Relaxed point defects in Bi2S3 (Pnma)

Each is one defect in a periodic cell, named by the atoms that it adds and removes. Nearby atoms may have rearranged, and its site needn't be the most stable one. Unless it was free, the lattice is the bulk crystal's, which may come from another functional.

One S vacancy (Bi24S35, charge +2), loosely relaxed in r2SCAN+rVV10:
59
Lattice="0 0 11.076 11.3605 0 0 0 11.9616 0" pbc="T T T"
Bi 1.758 3.004 0.317
Bi 1.754 10.952 0.312
Bi 1.828 6.982 0.351
S 7.06 2.876 0.74
S 7.084 6.963 0.691
S 7.047 11.049 0.727
S 10.77 2.986 1.447
S 10.799 6.981 1.425
S 10.762 10.972 1.444
Bi 5.476 0.989 1.684
Bi 5.822 4.94 1.99
Bi 5.818 8.994 1.986
S 2.476 0.993 2.103
S 2.443 4.973 2.111
S 2.447 8.98 2.111
S 8.125 4.96 3.42
S 8.125 8.988 3.411
Bi 0.255 1.014 3.628
Bi 0.178 5 3.586
Bi 0.179 8.987 3.586
S 5.202 2.948 4.144
S 5.152 6.976 4.111
S 5.195 11.007 4.137
S 1.428 3.023 4.933
S 1.394 6.998 4.917
S 1.426 10.971 4.928
Bi 7.583 6.973 5.1
Bi 7.482 3.169 5.409
Bi 7.476 10.769 5.395
Bi 3.895 1.006 5.903
Bi 3.826 4.996 5.857
Bi 3.831 8.983 5.855
S 9.916 0.974 6.034
S 9.975 8.95 6.149
S 9.975 4.966 6.152
S 6.289 4.957 6.927
S 6.287 9.007 6.935
S 6.267 1.003 7.018
Bi 11.158 2.949 7.437
Bi 11.155 10.973 7.438
Bi 11.206 6.96 7.481
S 3.372 6.984 7.643
S 3.299 3.021 7.679
S 3.292 10.945 7.676
S 8.87 2.99 8.921
S 8.918 6.978 8.935
S 8.867 10.963 8.921
Bi 5.567 3.019 9.123
Bi 5.567 10.942 9.115
Bi 5.598 6.982 9.304
S 0.53 0.99 9.606
S 0.547 4.961 9.61
S 0.548 8.985 9.613
S 4.233 1.016 10.364
S 4.316 5.013 10.47
S 4.32 8.973 10.467
Bi 9.506 0.99 10.693
Bi 9.534 4.992 10.709
Bi 9.533 8.955 10.714

One S vacancy (Bi24S35, charge -2), relaxed in r2SCAN+rVV10:
59
Lattice="0 0 11.076 11.3605 0 0 0 11.9616 0" pbc="T T T"
Bi 1.784 3.03 0.369
Bi 1.782 6.95 0.364
Bi 1.814 10.966 0.393
S 7.129 7.299 0.557
S 7.054 11.081 0.62
Bi 6.524 4.396 1.288
S 10.74 2.999 1.45
S 10.767 6.997 1.478
S 10.784 10.954 1.467
Bi 5.816 1.276 1.812
Bi 5.782 9.077 1.836
S 2.398 4.975 2.149
S 2.398 1.017 2.164
S 2.418 8.963 2.163
S 8.099 1.042 3.376
S 8.258 4.902 3.425
S 8.092 9.02 3.401
Bi 0.104 4.981 3.618
Bi 0.139 8.965 3.643
Bi 0.112 1.013 3.652
S 5.111 6.992 4.081
S 5.119 2.966 4.188
S 5.109 10.978 4.205
S 1.357 3 4.95
S 1.367 6.982 4.931
S 1.37 10.996 4.934
Bi 7.474 7.001 5.112
Bi 7.536 2.989 5.18
Bi 7.519 10.994 5.165
Bi 3.876 1.015 5.798
Bi 3.882 5.056 5.806
Bi 3.913 8.972 5.859
S 9.953 0.965 6.216
S 9.977 4.949 6.248
S 9.98 8.927 6.21
S 6.218 0.98 7.015
S 6.249 5.005 6.955
S 6.286 8.964 6.985
Bi 11.194 10.911 7.503
S 3.26 3.027 7.624
Bi 11.175 2.994 7.573
Bi 11.241 6.923 7.582
S 3.301 6.966 7.67
S 3.253 10.967 7.67
Bi 5.485 3.003 8.965
S 8.85 2.952 9.026
S 8.91 6.944 8.956
S 8.895 10.945 8.953
Bi 5.488 11.003 9.119
Bi 5.581 7.01 9.178
S 0.651 4.958 9.581
S 0.519 0.959 9.696
S 0.543 8.958 9.664
S 4.28 1.078 10.432
S 4.42 4.962 10.484
S 4.243 8.981 10.452
Bi 9.495 0.874 10.786
Bi 9.357 4.88 10.814
Bi 9.421 8.879 10.77

One S vacancy (Bi24S35, charge -1, atomic moments summing to 0.7 μB), relaxed in r2SCAN+rVV10:
59
Lattice="0 0 11.076 11.3605 0 0 0 11.9616 0" pbc="T T T"
Bi 1.809 3.001 0.4
Bi 1.817 6.953 0.387
Bi 1.829 10.96 0.393
S 7.1 7.125 0.596
S 7.066 10.99 0.611
S 10.76 2.985 1.465
Bi 6.259 4.66 1.518
S 10.783 6.98 1.466
S 10.804 10.947 1.469
Bi 5.88 1.199 1.788
Bi 5.781 9.015 1.867
S 2.418 1.006 2.174
S 2.41 4.965 2.17
S 2.438 8.955 2.17
S 8.133 1.021 3.367
S 8.233 4.966 3.4
S 8.096 9.006 3.397
Bi 0.119 1.001 3.646
Bi 0.115 4.978 3.617
Bi 0.144 8.968 3.644
S 5.145 2.991 4.086
S 5.123 7.005 4.096
S 5.117 10.984 4.162
S 1.368 6.978 4.934
S 1.37 10.977 4.934
S 1.349 2.992 4.964
Bi 7.533 2.999 5.144
Bi 7.495 7.006 5.135
Bi 7.516 10.988 5.155
Bi 3.878 1.007 5.808
Bi 3.877 5.049 5.794
Bi 3.909 8.992 5.839
S 9.954 0.957 6.217
S 9.959 4.943 6.241
S 9.982 8.926 6.205
S 6.241 4.993 6.935
S 6.231 1.038 6.984
S 6.271 8.976 6.988
Bi 11.156 2.968 7.535
Bi 11.222 6.935 7.538
Bi 11.21 10.916 7.516
S 3.254 3.03 7.623
S 3.281 6.969 7.646
S 3.261 10.995 7.654
S 8.842 2.95 9.045
Bi 5.471 3.024 8.993
S 8.919 6.948 8.967
S 8.909 10.935 8.955
Bi 5.54 6.998 9.129
Bi 5.513 11.002 9.109
S 0.534 0.957 9.695
S 0.543 4.96 9.669
S 0.555 8.951 9.672
S 4.295 1.075 10.429
S 4.273 8.991 10.431
S 4.318 4.997 10.454
Bi 9.512 0.885 10.775
Bi 9.45 4.931 10.795
Bi 9.481 8.904 10.764

One Bi vacancy (Bi23S36, charge -3), relaxed in r2SCAN+rVV10:
59
Lattice="0 0 11.076 11.3605 0 0 0 11.9616 0" pbc="T T T"
Bi 1.763 6.983 0.319
Bi 1.838 2.975 0.391
Bi 1.844 11 0.393
S 7.212 3.194 0.458
S 7.21 10.726 0.461
S 7.024 6.955 0.649
S 10.767 3.01 1.42
S 10.773 10.956 1.417
S 10.775 6.985 1.458
Bi 5.858 4.886 1.853
Bi 5.859 9.042 1.857
S 2.419 8.971 2.149
S 2.353 1.002 2.172
S 2.416 4.99 2.152
S 8.143 1.003 3.371
S 8.107 4.976 3.416
S 8.11 8.97 3.407
Bi 11.352 1.019 3.611
Bi 0.137 5.027 3.612
Bi 0.142 8.976 3.606
S 5.125 2.999 4.139
S 5.118 6.979 4.129
S 5.128 10.96 4.128
S 1.357 3 4.868
S 1.373 7.005 4.924
S 1.359 11.008 4.871
Bi 7.537 2.909 5.119
Bi 7.537 11.042 5.105
Bi 7.473 6.974 5.211
Bi 3.911 1.001 5.828
Bi 3.908 4.933 5.838
Bi 3.911 9.031 5.844
S 10.054 0.979 6.241
S 10.002 4.94 6.195
S 10.007 8.975 6.193
S 6.275 0.992 6.961
S 6.244 5.024 7.01
S 6.246 8.941 7.015
Bi 11.321 2.999 7.479
Bi 11.323 10.921 7.474
S 3.256 2.968 7.64
Bi 11.182 6.959 7.562
S 3.262 10.994 7.648
S 3.226 6.984 7.657
S 8.998 2.977 8.9
S 8.846 6.979 8.912
S 8.998 10.981 8.901
Bi 5.457 6.986 9.061
Bi 5.531 2.965 9.234
Bi 5.538 11.005 9.233
S 0.562 8.948 9.64
S 0.57 0.998 9.689
S 0.557 5.002 9.651
S 4.234 4.952 10.458
S 4.243 9.025 10.457
S 4.398 1.005 10.58
Bi 9.509 0.995 10.726
Bi 9.399 4.923 10.736
Bi 9.408 9.025 10.729

One Bi vacancy (Bi23S36, charge -2, atomic moments summing to 0.7 μB), relaxed in r2SCAN+rVV10:
59
Lattice="0 0 11.076 11.3605 0 0 0 11.9616 0" pbc="T T T"
Bi 1.765 6.98 0.338
Bi 1.826 2.981 0.387
Bi 1.832 10.995 0.389
S 7.205 3.164 0.474
S 7.193 10.784 0.479
S 7.028 6.963 0.654
S 10.764 3.01 1.423
S 10.768 10.958 1.423
S 10.773 6.982 1.468
Bi 5.848 4.894 1.848
Bi 5.851 9.048 1.858
S 2.428 8.972 2.149
S 2.386 1.003 2.163
S 2.422 4.985 2.154
S 8.194 1.008 3.396
S 8.113 4.963 3.413
S 8.113 8.987 3.405
Bi 0.046 1.02 3.582
Bi 0.142 5.021 3.616
Bi 0.148 8.979 3.609
S 5.126 2.987 4.132
S 5.123 6.983 4.124
S 5.128 10.973 4.126
S 1.368 2.988 4.88
S 1.376 7.002 4.924
S 1.371 11.017 4.874
Bi 7.517 11.011 5.137
Bi 7.51 2.95 5.153
Bi 7.483 6.978 5.194
Bi 3.901 1.001 5.816
Bi 3.91 4.944 5.831
Bi 3.908 9.023 5.837
S 10.032 0.973 6.208
S 10.003 4.933 6.192
S 10.008 8.975 6.186
S 6.259 0.994 6.974
S 6.253 5.014 7.001
S 6.252 8.945 7.008
Bi 11.297 2.985 7.476
Bi 11.299 10.928 7.473
S 3.257 2.979 7.637
Bi 11.187 6.958 7.554
S 3.254 10.988 7.647
S 3.242 6.984 7.654
S 8.981 2.979 8.902
S 8.858 6.982 8.916
S 8.986 10.982 8.905
Bi 5.468 6.98 9.071
Bi 5.504 2.947 9.244
Bi 5.506 10.997 9.225
S 0.56 4.996 9.641
S 0.558 8.953 9.636
S 0.57 0.994 9.675
S 4.234 4.955 10.46
S 4.244 9.011 10.46
S 4.377 0.99 10.581
Bi 9.518 0.997 10.72
Bi 9.422 4.933 10.729
Bi 9.427 9.024 10.728

One interstitial S atom (Bi24S37, charge -2), relaxed in r2SCAN+rVV10:
61
Lattice="0 0 11.076 11.3605 0 0 0 11.9616 0" pbc="T T T"
Bi 1.87 7.035 0.131
Bi 1.774 3.028 0.34
Bi 1.777 11.036 0.352
S 7.037 2.997 0.633
S 7.09 6.977 0.557
S 7.04 10.963 0.613
S 10.823 7.023 1.152
S 10.775 3.017 1.42
S 10.766 11.013 1.414
Bi 5.721 1.007 1.862
Bi 5.776 5.019 1.875
Bi 5.787 8.957 1.875
S 2.382 5.102 1.997
S 2.387 8.942 1.985
S 2.499 1.033 2.132
S 8.05 1.01 3.279
S 8.075 5.009 3.277
S 8.084 8.991 3.282
Bi 0.054 5.163 3.49
Bi 0.045 8.885 3.502
S 5.097 3.034 4.015
S 5.121 7.002 4.015
S 5.097 10.954 4.021
Bi 0.373 1.027 4.052
S 1.352 3.457 4.835
S 1.385 7.033 4.821
S 1.375 10.569 4.828
Bi 7.511 2.996 5.048
Bi 7.552 6.989 5.127
Bi 7.512 10.984 5.059
Bi 3.887 5.026 5.84
Bi 3.888 8.98 5.839
Bi 4.017 1.025 5.945
S 9.85 5.121 6.009
S 9.861 8.918 6.041
S 9.718 1.019 6.103
S 1.4 1.043 6.469
S 6.315 5.036 6.865
S 6.313 8.968 6.875
S 6.446 1.02 7.004
Bi 11.136 7.002 7.336
Bi 11.117 3.009 7.375
Bi 11.18 10.984 7.406
S 3.44 3.089 7.64
S 3.275 7 7.629
S 3.423 10.921 7.642
S 8.843 3.018 8.935
S 8.918 7.009 8.884
S 8.873 11.038 8.919
Bi 5.693 3.049 9.09
Bi 5.593 7.016 9.078
Bi 5.681 10.984 9.088
S 0.56 4.951 9.526
S 0.552 9.069 9.516
S 0.466 1.048 9.611
S 4.362 1.042 10.306
S 4.338 5.041 10.363
S 4.334 8.999 10.369
Bi 9.55 5 10.685
Bi 9.547 9.031 10.677
Bi 9.488 1.036 10.754

One interstitial S atom (Bi24S37, charge -1, atomic moments summing to 0.7 μB), relaxed in r2SCAN+rVV10:
61
Lattice="0 0 11.076 11.3605 0 0 0 11.9616 0" pbc="T T T"
Bi 1.865 7.061 0.186
Bi 1.803 3.106 0.324
Bi 1.797 11.059 0.341
S 7.051 2.964 0.598
S 7.083 6.937 0.552
S 7.049 10.929 0.618
S 10.815 7.092 1.228
S 10.792 3.04 1.416
S 10.776 11.066 1.401
Bi 5.771 0.984 1.877
Bi 5.799 4.981 1.878
Bi 5.798 8.933 1.874
S 2.368 5.13 2.024
S 2.393 9.003 2.026
S 2.491 1.094 2.117
S 8.071 0.985 3.299
S 8.088 4.97 3.305
S 8.107 8.934 3.301
Bi 0.014 5.207 3.526
Bi 0.041 8.97 3.536
Bi 0.315 1.148 3.78
S 5.108 2.996 4.021
S 5.124 6.957 4.027
S 5.142 10.908 4.019
S 1.53 10.726 4.709
S 1.331 3.437 4.777
S 1.362 7.079 4.825
Bi 7.521 2.948 5.097
Bi 7.527 6.939 5.13
Bi 7.539 10.925 5.075
Bi 3.877 4.969 5.828
Bi 3.887 8.951 5.848
Bi 4.068 0.967 5.911
S 9.729 1.077 6.097
S 9.901 5.096 6.085
S 9.914 8.986 6.078
S 1.407 0.867 6.195
S 6.283 4.987 6.886
S 6.312 8.941 6.885
S 6.472 0.987 7.038
Bi 11.136 2.961 7.368
Bi 11.175 7.024 7.381
Bi 11.06 11.021 7.538
S 3.357 2.998 7.604
S 3.263 6.962 7.617
S 3.394 10.898 7.638
S 8.889 3.076 8.917
S 8.924 7.059 8.893
S 8.822 11.061 8.956
Bi 5.619 3 9.075
Bi 5.56 6.982 9.081
Bi 5.63 10.961 9.091
S 0.565 5.007 9.549
S 0.48 1.069 9.573
S 0.532 9.11 9.553
S 4.331 1.004 10.335
S 4.307 5.001 10.37
S 4.317 8.965 10.386
Bi 9.537 5.074 10.663
Bi 9.528 9.064 10.724
Bi 9.502 1.109 10.758

One interstitial Bi atom (Bi25S36, charge +5), loosely relaxed in r2SCAN+rVV10:
61
Lattice="0 0 11.076 11.3605 0 0 0 11.9616 0" pbc="T T T"
Bi 1.788 2.913 0.357
Bi 1.913 6.968 0.383
Bi 1.855 10.872 0.424
S 7.117 2.914 0.558
S 7.029 10.972 0.637
S 7.108 6.973 0.662
Bi 9.148 0.926 1.014
S 10.834 6.918 1.48
S 10.814 2.975 1.585
S 10.852 10.899 1.649
Bi 5.669 0.989 1.969
Bi 5.931 4.98 1.983
Bi 5.792 8.931 1.979
S 2.406 4.876 2.142
S 2.485 0.964 2.193
S 2.467 8.96 2.183
S 8.141 0.976 3.396
S 8.111 8.926 3.431
Bi 0.182 4.965 3.523
S 8.195 4.981 3.466
Bi 0.333 0.975 3.667
Bi 0.122 8.883 3.761
S 5.102 2.962 4.099
S 5.111 6.936 4.071
S 5.14 10.989 4.126
S 1.421 2.988 4.991
S 1.34 6.855 5.005
S 1.398 10.921 5.022
Bi 7.422 3.095 5.228
Bi 7.487 6.964 5.212
Bi 7.506 10.787 5.245
Bi 3.792 5.047 5.832
Bi 3.891 0.947 5.883
Bi 3.815 8.952 5.904
S 10.044 8.846 6.167
S 10.02 0.971 6.43
S 9.814 4.836 6.655
S 6.167 4.947 6.923
S 6.221 8.987 6.937
S 6.288 1.001 7.064
Bi 11.354 10.792 7.514
Bi 0.396 2.963 7.583
S 3.211 2.984 7.675
S 3.276 6.973 7.688
Bi 11.295 6.995 7.662
S 3.229 10.946 7.686
S 8.945 3.906 8.285
Bi 8.892 1.093 8.748
S 8.831 10.487 8.72
S 8.987 7.101 9.07
Bi 5.47 10.941 9.135
Bi 5.422 3.014 9.207
Bi 5.542 6.961 9.211
S 0.12 1.009 9.63
S 0.621 4.963 9.718
S 0.583 8.949 9.769
S 4.215 1.002 10.494
S 4.281 5.029 10.548
S 4.301 8.953 10.494
Bi 9.571 5.157 10.777
Bi 9.526 8.987 10.879

One interstitial Bi atom (Bi25S36, charge +3), loosely relaxed in r2SCAN+rVV10:
61
Lattice="0 0 11.076 11.3605 0 0 0 11.9616 0" pbc="T T T"
Bi 1.856 2.954 0.379
Bi 1.945 6.939 0.424
Bi 1.847 10.914 0.393
S 7.128 2.946 0.618
S 7.15 6.988 0.648
S 7.117 11.012 0.603
Bi 9.308 0.987 0.97
S 10.916 6.948 1.526
S 10.886 3.021 1.641
S 10.873 10.903 1.651
Bi 5.766 1.007 1.942
Bi 5.89 5.001 1.973
Bi 5.882 8.978 1.955
S 2.58 4.853 2.118
S 2.561 9.026 2.137
S 2.527 0.973 2.202
S 8.185 1.016 3.405
S 8.199 5.016 3.399
S 8.188 8.976 3.4
Bi 0.387 0.988 3.69
Bi 0.275 5.008 3.7
Bi 0.245 8.92 3.709
S 5.19 2.995 4.122
S 5.197 6.998 4.084
S 5.175 11.001 4.111
S 1.611 6.97 4.9
S 1.462 2.957 5.06
S 1.432 10.967 5.053
Bi 7.547 3.143 5.223
Bi 7.604 7.001 5.173
Bi 7.531 10.865 5.203
Bi 3.854 1.053 5.909
Bi 3.909 5.055 5.886
Bi 3.893 8.981 5.867
S 10.151 5.06 6.081
S 10.151 8.822 6.093
S 9.897 0.951 6.489
S 6.298 4.991 6.939
S 6.282 9.02 6.918
S 6.324 1.032 6.992
Bi 0.014 6.943 7.475
Bi 11.302 3.108 7.61
Bi 11.308 10.787 7.624
S 3.274 3.029 7.694
S 3.38 7.01 7.682
S 3.249 10.991 7.68
S 8.857 10.279 8.641
S 8.857 3.613 8.654
Bi 8.655 0.962 8.792
S 9.083 6.952 9.023
Bi 5.498 3.058 9.144
Bi 5.459 10.969 9.126
Bi 5.656 7.022 9.176
S 11.286 0.964 9.721
S 0.655 4.948 9.743
S 0.658 8.952 9.755
S 4.267 1.047 10.488
S 4.377 5.072 10.465
S 4.356 8.983 10.469
Bi 9.599 5.041 10.804
Bi 9.588 8.869 10.8

One interstitial Bi atom (Bi25S36, charge +4, atomic moments summing to 0.7 μB), loosely relaxed in r2SCAN+rVV10:
61
Lattice="0 0 11.076 11.3605 0 0 0 11.9616 0" pbc="T T T"
Bi 1.858 2.975 0.383
Bi 1.928 6.948 0.404
Bi 1.842 10.91 0.396
S 7.121 2.939 0.614
S 7.12 11.008 0.597
S 7.147 6.984 0.656
Bi 9.248 0.986 0.998
S 10.873 6.961 1.49
S 10.876 3.022 1.624
S 10.863 10.905 1.641
Bi 5.744 1.007 1.955
Bi 5.898 5.007 1.991
Bi 5.905 8.972 1.977
S 2.517 4.887 2.14
S 2.527 0.978 2.192
S 2.501 9.012 2.157
S 8.184 1.01 3.403
S 8.198 5.013 3.418
S 8.201 8.975 3.422
Bi 0.388 0.991 3.674
Bi 0.232 5.003 3.691
Bi 0.213 8.927 3.687
S 5.188 2.985 4.13
S 5.187 6.992 4.079
S 5.176 11.003 4.128
S 1.535 6.968 4.931
S 1.474 2.982 5.03
S 1.449 10.954 5.018
Bi 7.544 3.15 5.241
Bi 7.58 6.998 5.192
Bi 7.53 10.849 5.23
Bi 3.903 1.047 5.903
Bi 3.892 5.051 5.892
Bi 3.88 8.976 5.869
S 10.12 5.014 6.155
S 10.126 8.871 6.187
S 9.981 0.957 6.44
S 6.286 4.992 6.944
S 6.269 9.009 6.928
S 6.34 1.025 7.038
Bi 0.005 6.937 7.512
Bi 0.074 3.078 7.552
Bi 0.097 10.841 7.578
S 3.275 3.025 7.691
S 3.349 7.006 7.688
S 3.259 10.984 7.676
S 8.893 10.295 8.532
S 8.872 3.599 8.571
Bi 8.797 0.969 8.756
S 9.048 6.949 9.01
Bi 5.497 3.05 9.163
Bi 5.609 7.013 9.206
Bi 5.46 10.972 9.153
S 0.009 0.968 9.684
S 0.645 4.953 9.731
S 0.647 8.956 9.734
S 4.262 1.044 10.492
S 4.35 5.057 10.498
S 4.335 8.986 10.505
Bi 9.597 5.039 10.796
Bi 9.585 8.869 10.779

One interstitial Bi atom (Bi25S36, charge +2, atomic moments summing to 0.7 μB), loosely relaxed in r2SCAN+rVV10:
61
Lattice="0 0 11.076 11.3605 0 0 0 11.9616 0" pbc="T T T"
Bi 1.856 2.952 0.351
Bi 1.946 6.936 0.415
Bi 1.857 10.909 0.367
S 7.117 2.937 0.645
S 7.108 11.019 0.639
S 7.143 6.987 0.659
Bi 9.274 0.978 0.92
S 10.917 6.954 1.52
S 10.903 3.044 1.597
S 10.899 10.873 1.611
Bi 5.734 1.011 1.974
Bi 5.887 5 1.987
Bi 5.877 8.973 1.986
S 2.589 4.867 2.117
S 2.58 9.008 2.138
S 2.502 0.972 2.185
S 8.189 5.003 3.412
S 8.185 8.992 3.412
S 8.1 1.021 3.479
Bi 0.344 0.987 3.685
Bi 0.281 5.001 3.674
Bi 0.262 8.925 3.684
S 5.176 3.014 4.141
S 5.198 6.994 4.101
S 5.17 10.989 4.134
S 1.61 6.967 4.901
S 1.458 2.963 5.028
S 1.441 10.974 5.025
Bi 7.544 3.102 5.242
Bi 7.617 7.002 5.181
Bi 7.538 10.9 5.233
Bi 3.837 1.04 5.901
Bi 3.901 5.053 5.899
Bi 3.897 8.972 5.879
S 10.141 5.054 6.069
S 10.145 8.827 6.078
S 9.948 0.957 6.44
S 6.277 9.004 6.95
S 6.283 1.024 6.998
S 6.286 5.011 6.964
Bi 11.357 6.941 7.455
Bi 11.306 3.066 7.58
Bi 11.311 10.839 7.599
S 3.271 3.025 7.693
S 3.362 7.012 7.7
S 3.254 10.987 7.681
S 8.881 10.302 8.647
S 8.877 3.6 8.662
Bi 8.641 0.973 8.909
S 9.073 6.955 9.015
Bi 5.498 3.061 9.133
Bi 5.466 10.972 9.126
Bi 5.653 7.019 9.174
S 0.081 0.963 9.668
S 0.659 4.957 9.733
S 0.661 8.947 9.741
S 4.279 1.048 10.484
S 4.378 5.064 10.471
S 4.361 8.991 10.477
Bi 9.609 5.038 10.796
Bi 9.601 8.88 10.788

S in place of one Bi atom (Bi23S37, charge +1), loosely relaxed in r2SCAN+rVV10:
60
Lattice="0 0 11.076 11.3605 0 0 0 11.9616 0" pbc="T T T"
Bi 1.781 2.994 0.306
Bi 1.837 7.006 0.346
Bi 1.835 10.944 0.34
S 6.963 2.963 0.579
S 7.112 6.882 0.736
S 7.11 11.02 0.735
S 10.809 2.994 1.463
S 10.816 6.971 1.47
S 10.811 10.989 1.463
Bi 5.602 0.974 1.737
Bi 5.6 4.977 1.725
Bi 5.879 8.961 2.023
S 2.487 1.016 2.124
S 2.485 4.968 2.124
S 2.458 8.976 2.146
S 7.918 4.636 3.445
S 7.931 1.334 3.455
S 8.125 8.966 3.475
Bi 0.236 1.031 3.648
Bi 0.232 4.99 3.646
Bi 0.165 8.991 3.594
S 5.159 2.99 4.105
S 5.121 6.954 4.122
S 5.127 10.976 4.125
S 7.202 2.977 4.509
S 1.453 3.014 4.948
S 1.431 7.017 4.926
S 1.437 10.976 4.928
Bi 7.46 6.931 5.288
Bi 7.467 10.971 5.292
Bi 3.857 8.972 5.807
Bi 3.877 0.947 6.032
Bi 3.865 5.052 6.035
S 9.971 0.936 6.132
S 9.961 5.008 6.132
S 9.982 8.957 6.168
S 6.31 8.969 6.886
S 6.267 0.96 7.033
S 6.264 5.031 7.027
Bi 11.11 2.977 7.449
Bi 11.208 6.948 7.438
Bi 11.216 10.966 7.433
S 3.262 2.994 7.738
S 3.299 7.055 7.714
S 3.307 10.896 7.711
Bi 5.639 2.987 9.037
S 8.879 2.997 8.957
S 8.938 6.992 8.967
S 8.941 10.958 8.962
Bi 5.604 6.999 9.156
Bi 5.602 10.954 9.158
S 0.566 1.007 9.633
S 0.567 4.977 9.632
S 0.593 8.971 9.684
S 4.289 0.984 10.367
S 4.286 5.027 10.366
S 4.341 8.984 10.507
Bi 9.551 0.989 10.726
Bi 9.555 4.994 10.729
Bi 9.585 8.977 10.752

Bi in place of one S atom (Bi25S35, charge -1), loosely relaxed in r2SCAN+rVV10:
60
Lattice="0 0 11.076 11.3605 0 0 0 11.9616 0" pbc="T T T"
Bi 1.88 3.021 0.325
Bi 1.878 10.943 0.327
Bi 1.828 6.984 0.356
S 7.008 3.006 0.6
S 7.029 6.95 0.626
S 7.008 10.893 0.604
S 10.85 2.989 1.428
S 10.787 6.98 1.433
S 10.845 10.982 1.423
Bi 5.699 0.984 1.905
Bi 5.777 4.982 1.921
Bi 5.782 8.943 1.924
S 2.533 0.997 2.097
S 2.427 4.991 2.155
S 2.416 8.97 2.155
Bi 8.418 0.984 3.149
S 8.072 5.029 3.407
S 8.074 8.909 3.416
Bi 0.274 1.024 3.623
Bi 0.127 5.004 3.607
Bi 0.115 8.995 3.609
S 5.135 2.994 4.138
S 5.072 6.971 4.138
S 5.139 10.947 4.14
S 1.406 3.085 4.932
S 1.349 7.006 4.905
S 1.405 10.912 4.934
Bi 7.566 3.01 5.173
Bi 7.455 6.961 5.207
Bi 7.571 10.918 5.182
Bi 3.92 1.004 5.911
Bi 3.817 4.982 5.915
Bi 3.815 8.983 5.904
S 10.075 0.977 6.197
S 9.975 4.961 6.175
S 9.962 8.961 6.185
S 6.272 0.99 7.009
S 6.157 5.074 7.069
S 6.156 8.891 7.059
Bi 11.245 2.986 7.492
Bi 11.197 6.959 7.471
Bi 11.248 10.934 7.483
S 3.241 2.977 7.678
S 3.139 6.983 7.693
S 3.246 10.98 7.675
S 8.94 3 8.943
S 8.902 6.977 8.956
S 8.943 10.965 8.951
Bi 5.55 3.015 9.13
Bi 5.452 6.985 9.092
Bi 5.543 10.954 9.127
S 0.599 1.002 9.643
S 0.558 4.995 9.662
S 0.559 8.953 9.665
S 4.293 1.013 10.366
S 4.227 4.966 10.464
S 4.221 9.017 10.468
Bi 9.574 0.998 10.715
Bi 9.527 4.985 10.741
Bi 9.528 8.968 10.738
